Relaxed crystal structures

Na2HgIn (F-43m), relaxed in r2SCAN:
{"group": "F-43m", "cell": {"a": 7.247}, "sites": [["Na", "4a", 0, 0, 0], ["Na", "4c", 0.25, 0.25, 0.25], ["Hg", "4b", 0.5, 0.5, 0.5], ["In", "4d", 0.75, 0.75, 0.75]]}

Li2PdIn (F-43m), relaxed in r2SCAN:
{"group": "F-43m", "cell": {"a": 6.356}, "sites": [["Li", "4a", 0, 0, 0], ["Li", "4c", 0.25, 0.25, 0.25], ["Pd", "4b", 0.5, 0.5, 0.5], ["In", "4d", 0.75, 0.75, 0.75]]}

Li2PtIn (F-43m), relaxed in r2SCAN:
{"group": "F-43m", "cell": {"a": 6.327}, "sites": [["Li", "4a", 0, 0, 0], ["Li", "4c", 0.25, 0.25, 0.25], ["Pt", "4b", 0.5, 0.5, 0.5], ["In", "4d", 0.75, 0.75, 0.75]]}

MnNiCuIn (F-43m), relaxed in r2SCAN:
{"group": "F-43m", "cell": {"a": 6.093}, "sites": [["In", "4a", 0, 0, 0], ["Mn", "4b", 0.5, 0.5, 0.5], ["Ni", "4c", 0.25, 0.25, 0.25], ["Cu", "4d", 0.75, 0.75, 0.75]]}

MgNiCuIn (F-43m), relaxed in r2SCAN:
{"group": "F-43m", "cell": {"a": 6.204}, "sites": [["In", "4a", 0, 0, 0], ["Mg", "4b", 0.5, 0.5, 0.5], ["Ni", "4c", 0.25, 0.25, 0.25], ["Cu", "4d", 0.75, 0.75, 0.75]]}

MnPdCuIn (F-43m), relaxed in r2SCAN:
{"group": "F-43m", "cell": {"a": 6.294}, "sites": [["In", "4a", 0, 0, 0], ["Mn", "4b", 0.5, 0.5, 0.5], ["Pd", "4c", 0.25, 0.25, 0.25], ["Cu", "4d", 0.75, 0.75, 0.75]]}

MgPdCuIn (F-43m), relaxed in r2SCAN:
{"group": "F-43m", "cell": {"a": 6.373}, "sites": [["In", "4a", 0, 0, 0], ["Mg", "4b", 0.5, 0.5, 0.5], ["Pd", "4c", 0.25, 0.25, 0.25], ["Cu", "4d", 0.75, 0.75, 0.75]]}

MgNiPdIn (F-43m), relaxed in r2SCAN:
{"group": "F-43m", "cell": {"a": 6.289}, "sites": [["In", "4a", 0, 0, 0], ["Mg", "4b", 0.5, 0.5, 0.5], ["Pd", "4c", 0.25, 0.25, 0.25], ["Ni", "4d", 0.75, 0.75, 0.75]]}

MgRhCuIn (F-43m), relaxed in r2SCAN:
{"group": "F-43m", "cell": {"a": 6.304}, "sites": [["In", "4a", 0, 0, 0], ["Mg", "4b", 0.5, 0.5, 0.5], ["Rh", "4c", 0.25, 0.25, 0.25], ["Cu", "4d", 0.75, 0.75, 0.75]]}

TiNiCuIn (F-43m), relaxed in r2SCAN:
{"group": "F-43m", "cell": {"a": 6.126}, "sites": [["In", "4a", 0, 0, 0], ["Ti", "4b", 0.5, 0.5, 0.5], ["Ni", "4c", 0.25, 0.25, 0.25], ["Cu", "4d", 0.75, 0.75, 0.75]]}

MgPtCuIn (F-43m), relaxed in r2SCAN:
{"group": "F-43m", "cell": {"a": 6.379}, "sites": [["In", "4a", 0, 0, 0], ["Mg", "4b", 0.5, 0.5, 0.5], ["Pt", "4c", 0.25, 0.25, 0.25], ["Cu", "4d", 0.75, 0.75, 0.75]]}

MgNiRhIn (F-43m), relaxed in r2SCAN:
{"group": "F-43m", "cell": {"a": 6.22}, "sites": [["In", "4a", 0, 0, 0], ["Mg", "4b", 0.5, 0.5, 0.5], ["Rh", "4c", 0.25, 0.25, 0.25], ["Ni", "4d", 0.75, 0.75, 0.75]]}
